Relaxed surfaces of Mg2IrGa (P63/mmc)

Miller indices refer to the conventional cell with roughly a = 4.3 Å, c = 8.4 Å. A slab's termination, or an adsorbate's site, needn't be the most stable one. Unless it was free, the lattice is the bulk crystal's, which may come from another functional.

A (0001) slab (4 Ga, 4 Ir and 8 Mg atoms), relaxed in r2SCAN+rVV10:
16
Lattice="4.3268 0 0 -2.1634 3.7471 0 0 0 29.9273" pbc="T T F"
Mg 0 2.498 7.206
Ga 0 0 8.555
Ir 2.163 1.249 8.609
Mg 0 2.498 10.02
Mg 2.163 1.249 11.389
Ga 0 0 12.832
Ir 0 2.498 12.831
Mg 2.163 1.249 14.264
Mg 0 2.498 15.664
Ga 0 0 17.096
Ir 2.163 1.249 17.097
Mg 0 2.498 18.538
Mg 2.163 1.249 19.907
Ir 0 2.498 21.318
Ga 0 0 21.373
Mg 2.163 1.249 22.721
